Relaxed structures from a DFT study of Pt on Si's site at the Lomer edge dislocation in Si (Fd-3m)

They can include metastable forms and reference structures, such as a clean host or a free molecule. Learned potentials proposed many of the starting structures, and made any amorphous part.

The defect in the dipole's cell (PtSi559, charge -1, net moment 1 μB), relaxed in r2SCAN:
560
Lattice="19.118 -19.3038 -1.9265 19.1181 19.3038 1.9234 0 0 15.3992" pbc="T T T"
Si 19.198 -17.246 -0.002
Si 21.215 -15.863 -0.002
Si 17.387 -15.84 -0.003
Si 15.896 -11.675 -0.002
Si 19.631 -11.734 -0.002
Si 23.471 -11.727 -0.003
Si 12.125 -11.559 -0.002
Si 25.451 -10.362 -0.003
Si 14.048 -10.293 -0.002
Si 17.786 -10.311 -0.002
Si 21.554 -10.338 -0.003
Si 8.275 -6.473 0
Si 12.117 -6.473 -0.001
Si 15.832 -6.304 -0.001
Si 19.544 -6.175 -0.003
Si 23.408 -6.149 -0.003
Si 27.362 -6.027 -0.003
Si 31.283 -6.042 -0.003
Si 10.196 -5.238 -0.001
Si 6.493 -5.023 -0.001
Si 13.9 -5.022 -0.001
Si 17.584 -4.808 -0.002
Si 21.409 -4.782 -0.002
Si 25.304 -4.725 -0.003
Si 33.342 -4.739 -0.002
Si 29.336 -4.579 -0.003
Si 9.005 -1.244 -0.001
Si 11.387 -1.244 0
Si 5.412 -0.764 0
Si 14.978 -0.762 -0.001
Si 1.542 -0.707 0
Si 18.848 -0.691 -0.002
Si 26.71 -0.664 -0.002
Si 35.907 -0.665 -0.003
Si 22.775 -0.514 -0.002
Si 31.964 -0.548 -0.003
Si 24.008 2.065 1.812
Si 18.849 -18.59 1.923
Si 17.578 -14.482 1.922
Si 21.395 -14.491 1.923
Si 19.531 -13.102 1.922
Si 23.396 -13.13 1.922
Si 15.825 -12.988 1.924
Si 10.193 -9.017 1.924
Si 14.052 -9.008 1.923
Si 17.79 -8.973 1.923
Si 21.558 -8.945 1.921
Si 25.453 -8.925 1.921
Si 29.314 -8.924 1.923
Si 8.262 -7.749 1.924
Si 12.125 -7.749 1.924
Si 15.896 -7.618 1.923
Si 23.475 -7.556 1.92
Si 19.636 -7.547 1.92
Si 27.381 -7.476 1.921
Si 10.197 -3.992 1.924
Si 6.586 -3.722 1.925
Si 13.809 -3.721 1.924
Si 17.399 -3.449 1.921
Si 21.247 -3.382 1.901
Si 25.198 -3.32 1.918
Si 33.473 -3.342 1.923
Si 29.352 -3.144 1.944
Si 8.508 -2.478 1.924
Si 11.886 -2.477 1.925
Si 4.989 -2.098 1.925
Si 15.406 -2.095 1.923
Si 19.205 -2.034 1.919
Si 23.108 -1.954 1.9
Si 35.575 -2.02 1.922
Si 27.144 -1.933 1.922
Si 31.579 -1.902 1.924
Si 7.939 1.898 1.924
Si 12.444 1.898 1.924
Si 3.938 2.025 1.924
Si 16.437 2.029 1.925
Si 20.283 2.078 1.925
Si 34.517 2.101 1.92
Si 27.612 2.446 1.894
Si 30.997 2.481 1.919
Si 10.192 3.113 1.924
Si 6.044 3.346 1.924
Si 14.335 3.347 1.925
Si 18.271 3.45 1.927
Si 22.092 3.485 1.929
Si 25.661 3.658 1.884
Si 32.92 3.725 1.923
Si 29.29 3.977 1.915
Si 8.257 7.489 1.924
Si 12.128 7.487 1.924
Si 16.032 7.574 1.925
Si 19.869 7.571 1.926
Si 23.609 7.62 1.921
Si 27.375 7.738 1.922
Si 10.195 8.931 1.924
Si 14.056 8.936 1.925
Si 17.949 8.963 1.926
Si 21.721 8.984 1.923
Si 25.454 9.006 1.923
Si 29.307 9.005 1.923
Si 23.683 12.993 1.923
Si 16.114 13.138 1.924
Si 19.978 13.109 1.924
Si 18.115 14.498 1.924
Si 21.93 14.487 1.924
Si 19.198 -17.246 3.848
Si 21.215 -15.863 3.848
Si 17.388 -15.839 3.848
Si 15.896 -11.675 3.848
Si 19.63 -11.733 3.847
Si 23.471 -11.726 3.847
Si 12.123 -11.561 3.846
Si 25.45 -10.361 3.846
Si 14.046 -10.294 3.847
Si 17.786 -10.311 3.847
Si 21.554 -10.337 3.846
Si 8.276 -6.475 3.85
Si 15.833 -6.304 3.848
Si 19.549 -6.168 3.837
Si 23.405 -6.152 3.843
Si 27.357 -6.03 3.847
Si 10.196 -5.239 3.849
Si 6.493 -5.024 3.85
Si 13.9 -5.024 3.85
Si 17.585 -4.807 3.845
Si 21.418 -4.772 3.832
Si 25.297 -4.727 3.839
Si 33.341 -4.739 3.849
Si 9.005 -1.243 3.849
Si 11.387 -1.243 3.849
Si 5.412 -0.764 3.85
Si 14.978 -0.762 3.848
Si 1.541 -0.707 3.85
Si 18.848 -0.698 3.847
Si 22.725 -0.652 3.847
Si 35.904 -0.664 3.846
Si 26.665 -0.551 3.813
Si 31.961 -0.542 3.845
Si 7.547 0.546 3.849
Si 12.843 0.547 3.849
Si 3.604 0.67 3.849
Si 16.783 0.675 3.847
Si 20.656 0.723 3.842
Si 24.524 0.784 3.786
Si 34.095 0.768 3.846
Si 28.115 1.242 3.838
Si 30.499 1.245 3.843
Si 10.192 4.575 3.849
Si 6.17 4.745 3.849
Si 25.587 4.981 3.821
Si 33.016 5.027 3.847
Si 29.304 5.227 3.839
Si 8.232 6.04 3.849
Si 12.153 6.039 3.85
Si 23.677 6.3 3.841
Si 27.371 6.443 3.833
Si 31.224 6.467 3.844
Si 21.724 10.319 3.848
Si 25.457 10.291 3.848
Si 19.88 11.741 3.849
Si 23.614 11.68 3.848
Si 22.121 15.844 3.849
Si 18.297 15.869 3.849
Si 20.312 17.252 3.848
Si 12.116 -6.476 3.851
Si 31.287 -6.048 3.857
Si 29.338 -4.593 3.858
Si 14.212 4.744 3.85
Si 18.1 4.815 3.852
Si 21.908 4.828 3.855
Si 16.102 6.173 3.851
Si 19.962 6.207 3.852
Si 14.059 10.368 3.85
Si 17.953 10.351 3.851
Si 16.037 11.737 3.85
Si 12.137 11.818 3.851
Si 18.849 -18.59 5.773
Si 17.579 -14.481 5.773
Si 21.395 -14.491 5.772
Si 19.532 -13.101 5.772
Si 23.396 -13.129 5.772
Si 15.826 -12.987 5.774
Si 10.186 -9.028 5.774
Si 14.05 -9.01 5.773
Si 17.792 -8.969 5.769
Si 21.556 -8.944 5.77
Si 25.451 -8.926 5.772
Si 29.313 -8.924 5.773
Si 8.262 -7.751 5.774
Si 12.119 -7.757 5.773
Si 15.894 -7.619 5.772
Si 23.473 -7.556 5.77
Si 19.638 -7.542 5.765
Si 27.379 -7.477 5.772
Si 10.196 -3.992 5.774
Si 6.585 -3.721 5.774
Si 13.809 -3.72 5.774
Si 17.395 -3.452 5.772
Si 21.223 -3.422 5.769
Si 25.167 -3.336 5.768
Si 33.463 -3.339 5.772
Si 29.314 -3.111 5.768
Si 8.507 -2.477 5.774
Si 11.885 -2.478 5.774
Si 4.988 -2.098 5.774
Si 15.405 -2.095 5.773
Si 19.203 -2.042 5.771
Si 23.064 -2.007 5.77
Si 35.57 -2.018 5.772
Si 27.055 -1.882 5.759
Si 31.567 -1.892 5.771
Si 7.939 1.898 5.774
Si 12.448 1.897 5.774
Si 3.938 2.025 5.774
Si 16.448 2.025 5.774
Si 20.304 2.057 5.772
Si 24.094 2.092 5.755
Si 34.519 2.102 5.771
Si 27.617 2.472 5.766
Si 30.997 2.477 5.769
Si 10.194 3.113 5.774
Si 6.044 3.346 5.774
Si 14.342 3.345 5.774
Si 18.288 3.441 5.774
Si 22.113 3.465 5.772
Si 25.691 3.712 5.767
Si 32.92 3.724 5.772
Si 29.305 3.989 5.769
Si 8.257 7.489 5.774
Si 12.129 7.486 5.775
Si 16.033 7.573 5.776
Si 19.872 7.569 5.777
Si 23.614 7.614 5.769
Si 27.369 7.725 5.762
Si 10.195 8.93 5.774
Si 14.057 8.936 5.776
Si 17.951 8.962 5.776
Si 21.724 8.98 5.771
Si 25.456 9.003 5.771
Si 29.302 8.997 5.767
Si 23.683 12.992 5.774
Si 16.113 13.139 5.775
Si 19.979 13.109 5.774
Si 18.115 14.498 5.774
Si 21.931 14.487 5.774
Si 19.198 -17.246 7.698
Si 21.215 -15.863 7.697
Si 17.388 -15.838 7.698
Si 15.899 -11.67 7.698
Si 19.63 -11.732 7.698
Si 23.47 -11.726 7.697
Si 12.124 -11.561 7.701
Si 25.45 -10.362 7.697
Si 14.047 -10.293 7.699
Si 17.79 -10.304 7.698
Si 21.553 -10.335 7.697
Si 8.275 -6.475 7.699
Si 12.114 -6.476 7.696
Si 15.83 -6.305 7.698
Si 19.538 -6.182 7.697
Si 23.401 -6.155 7.697
Si 27.353 -6.029 7.697
Si 31.276 -6.033 7.697
Si 10.195 -5.239 7.698
Si 6.492 -5.024 7.698
Si 13.898 -5.024 7.697
Si 17.582 -4.809 7.697
Si 21.402 -4.793 7.697
Si 25.294 -4.731 7.696
Si 33.337 -4.736 7.697
Si 29.315 -4.566 7.697
Si 9.005 -1.243 7.698
Si 11.387 -1.243 7.699
Si 5.411 -0.764 7.699
Si 14.979 -0.762 7.698
Si 1.54 -0.707 7.699
Si 18.85 -0.703 7.698
Si 22.723 -0.66 7.697
Si 35.903 -0.664 7.696
Si 26.664 -0.545 7.697
Si 31.959 -0.542 7.697
Si 7.547 0.546 7.699
Si 12.844 0.547 7.699
Si 3.604 0.67 7.699
Si 16.786 0.672 7.699
Si 20.66 0.716 7.698
Si 24.534 0.766 7.698
Si 34.094 0.769 7.696
Si 28.117 1.246 7.696
Si 30.5 1.247 7.697
Si 10.193 4.575 7.699
Si 6.17 4.745 7.699
Si 14.216 4.742 7.699
Si 18.108 4.809 7.698
Si 21.921 4.817 7.699
Si 25.602 5.012 7.697
Si 33.016 5.026 7.697
Si 29.309 5.233 7.697
Si 8.232 6.04 7.699
Si 12.155 6.038 7.699
Si 16.109 6.168 7.699
Si 19.971 6.198 7.699
Si 23.678 6.305 7.698
Si 27.385 6.463 7.697
Si 31.229 6.47 7.697
Si 21.727 10.315 7.698
Si 25.458 10.287 7.698
Si 14.06 10.366 7.703
Si 17.953 10.352 7.699
Si 16.037 11.737 7.7
Si 19.882 11.739 7.699
Si 23.616 11.677 7.698
Si 12.138 11.815 7.705
Si 22.119 15.845 7.698
Si 18.292 15.87 7.699
Si 20.31 17.252 7.698
Si 18.849 -18.59 9.623
Si 17.579 -14.481 9.623
Si 21.395 -14.491 9.622
Si 19.531 -13.101 9.622
Si 23.396 -13.13 9.622
Si 15.827 -12.986 9.622
Si 10.193 -9.016 9.624
Si 14.053 -9.007 9.623
Si 17.793 -8.969 9.626
Si 21.557 -8.944 9.623
Si 25.451 -8.926 9.622
Si 29.313 -8.924 9.621
Si 8.262 -7.749 9.624
Si 12.125 -7.749 9.623
Si 15.896 -7.617 9.624
Si 23.474 -7.556 9.624
Si 19.639 -7.541 9.628
Si 27.379 -7.476 9.622
Si 10.196 -3.992 9.623
Si 6.585 -3.722 9.623
Si 13.808 -3.721 9.623
Si 17.395 -3.453 9.623
Si 21.223 -3.422 9.625
Si 25.167 -3.336 9.624
Si 33.463 -3.339 9.622
Si 29.314 -3.111 9.626
Si 8.507 -2.477 9.623
Si 11.885 -2.478 9.624
Si 4.988 -2.098 9.624
Si 15.404 -2.096 9.623
Si 19.203 -2.043 9.625
Si 23.065 -2.008 9.624
Si 35.57 -2.018 9.621
Si 27.055 -1.882 9.635
Si 31.568 -1.893 9.623
Si 7.939 1.898 9.624
Si 12.448 1.897 9.624
Si 3.938 2.025 9.624
Si 16.448 2.025 9.623
Si 20.304 2.057 9.623
Si 24.096 2.092 9.641
Si 34.519 2.103 9.622
Si 27.618 2.472 9.627
Si 30.997 2.477 9.625
Si 10.194 3.113 9.623
Si 6.044 3.346 9.623
Si 14.342 3.345 9.624
Si 18.288 3.441 9.624
Si 22.114 3.464 9.625
Si 25.692 3.713 9.628
Si 32.92 3.724 9.622
Si 29.305 3.989 9.625
Si 8.256 7.488 9.623
Si 12.129 7.486 9.623
Si 16.036 7.569 9.623
Si 19.871 7.569 9.621
Si 23.614 7.614 9.626
Si 27.37 7.725 9.633
Si 10.194 8.93 9.623
Si 14.06 8.93 9.623
Si 17.951 8.961 9.622
Si 21.725 8.979 9.624
Si 25.456 9.003 9.624
Si 29.303 8.998 9.628
Si 23.682 12.992 9.622
Si 16.11 13.14 9.623
Si 19.977 13.109 9.623
Si 18.113 14.499 9.623
Si 21.93 14.487 9.622
Si 19.198 -17.246 11.547
Si 21.215 -15.863 11.547
Si 17.387 -15.84 11.548
Si 15.897 -11.674 11.548
Si 19.631 -11.733 11.548
Si 23.471 -11.726 11.547
Si 12.125 -11.558 11.549
Si 25.451 -10.361 11.547
Si 14.049 -10.292 11.548
Si 17.786 -10.31 11.548
Si 21.554 -10.337 11.548
Si 8.275 -6.473 11.549
Si 12.117 -6.473 11.548
Si 15.833 -6.303 11.549
Si 27.358 -6.03 11.547
Si 31.287 -6.048 11.537
Si 10.196 -5.238 11.548
Si 6.493 -5.023 11.549
Si 13.901 -5.022 11.549
Si 17.586 -4.806 11.55
Si 33.341 -4.74 11.545
Si 29.338 -4.593 11.536
Si 9.005 -1.243 11.548
Si 11.387 -1.244 11.549
Si 5.412 -0.764 11.549
Si 14.978 -0.762 11.547
Si 1.541 -0.707 11.549
Si 18.848 -0.698 11.548
Si 22.724 -0.651 11.547
Si 35.904 -0.664 11.546
Si 31.961 -0.543 11.548
Si 7.547 0.546 11.548
Si 12.843 0.547 11.549
Si 3.604 0.67 11.549
Si 16.783 0.674 11.549
Si 34.095 0.768 11.546
Si 10.192 4.575 11.548
Si 6.169 4.745 11.548
Si 14.212 4.743 11.548
Si 18.1 4.814 11.546
Si 21.908 4.829 11.541
Si 33.017 5.028 11.546
Si 8.231 6.04 11.548
Si 12.153 6.039 11.549
Si 16.104 6.171 11.548
Si 19.962 6.206 11.544
Si 31.225 6.467 11.55
Si 21.724 10.319 11.547
Si 25.457 10.291 11.548
Si 14.061 10.365 11.544
Si 17.953 10.351 11.547
Si 16.037 11.737 11.547
Si 19.88 11.741 11.547
Si 23.614 11.68 11.547
Si 12.139 11.814 11.542
Si 22.119 15.844 11.548
Si 18.293 15.87 11.548
Si 20.31 17.252 11.547
Si 19.549 -6.168 11.557
Si 23.406 -6.152 11.55
Si 21.418 -4.772 11.563
Si 25.297 -4.727 11.554
Si 26.665 -0.551 11.582
Si 20.656 0.723 11.553
Si 24.523 0.783 11.61
Si 28.115 1.242 11.555
Si 30.499 1.244 11.552
Si 25.588 4.981 11.574
Si 29.305 5.227 11.555
Si 23.678 6.299 11.554
Si 27.372 6.443 11.562
Si 18.851 -18.591 13.473
Si 17.579 -14.482 13.472
Si 21.395 -14.492 13.472
Si 19.531 -13.102 13.472
Si 23.396 -13.13 13.472
Si 15.826 -12.989 13.473
Si 10.192 -9.017 13.473
Si 14.052 -9.007 13.473
Si 17.79 -8.972 13.473
Si 21.558 -8.945 13.473
Si 25.453 -8.926 13.472
Si 29.314 -8.924 13.471
Si 8.262 -7.749 13.474
Si 12.124 -7.75 13.473
Si 15.896 -7.618 13.473
Si 23.475 -7.556 13.474
Si 19.636 -7.547 13.474
Si 27.382 -7.476 13.473
Si 10.197 -3.992 13.474
Si 6.586 -3.722 13.474
Si 13.81 -3.719 13.473
Si 17.4 -3.449 13.474
Si 21.247 -3.381 13.494
Si 25.198 -3.32 13.475
Si 33.473 -3.342 13.471
Si 29.352 -3.144 13.45
Si 8.508 -2.477 13.473
Si 11.886 -2.477 13.474
Si 4.989 -2.098 13.474
Si 15.407 -2.094 13.473
Si 19.206 -2.034 13.477
Si 23.107 -1.953 13.494
Si 35.575 -2.02 13.471
Si 27.145 -1.932 13.472
Si 31.579 -1.902 13.469
Si 7.938 1.898 13.473
Si 12.444 1.897 13.473
Si 3.938 2.024 13.474
Si 16.437 2.028 13.473
Si 20.283 2.077 13.47
Si 34.518 2.101 13.472
Si 27.612 2.445 13.499
Si 30.997 2.481 13.475
Si 10.192 3.113 13.474
Si 6.043 3.346 13.473
Si 14.335 3.347 13.474
Si 18.271 3.448 13.471
Si 22.092 3.486 13.467
Si 25.661 3.657 13.51
Si 32.92 3.725 13.47
Si 29.29 3.976 13.479
Si 8.257 7.489 13.473
Si 12.128 7.487 13.473
Si 16.032 7.573 13.472
Si 19.87 7.571 13.471
Si 23.61 7.62 13.474
Si 27.375 7.738 13.473
Si 10.195 8.931 13.473
Si 14.056 8.936 13.472
Si 17.949 8.963 13.472
Si 21.721 8.984 13.472
Si 25.454 9.006 13.472
Si 29.307 9.005 13.471
Si 23.683 12.993 13.472
Si 16.113 13.138 13.472
Si 19.978 13.109 13.472
Si 18.115 14.498 13.473
Si 21.93 14.487 13.473
Si 24.006 2.065 13.583
Si 7.547 0.546 15.398
Si 12.842 0.548 15.398
Si 3.605 0.67 15.399
Si 16.78 0.679 15.399
Si 20.649 0.745 15.397
Pt 24.701 0.718 15.397
Si 34.096 0.764 15.396
Si 28.121 1.173 15.396
Si 30.509 1.243 15.397
Si 10.191 4.575 15.398
Si 6.17 4.745 15.398
Si 14.211 4.745 15.399
Si 18.098 4.816 15.398
Si 21.901 4.832 15.398
Si 25.599 5.013 15.397
Si 33.016 5.026 15.396
Si 29.307 5.232 15.397
Si 8.231 6.041 15.398
Si 12.152 6.04 15.399
Si 16.101 6.173 15.399
Si 19.959 6.21 15.398
Si 23.672 6.305 15.397
Si 27.383 6.462 15.397
Si 31.228 6.469 15.396
Si 21.723 10.32 15.397
Si 25.457 10.291 15.397
Si 14.059 10.368 15.398
Si 17.953 10.351 15.398
Si 16.037 11.737 15.398
Si 19.879 11.742 15.398
Si 23.614 11.68 15.397
Si 12.137 11.818 15.397
Si 22.12 15.844 15.398
Si 18.297 15.869 15.398
Si 20.312 17.252 15.397
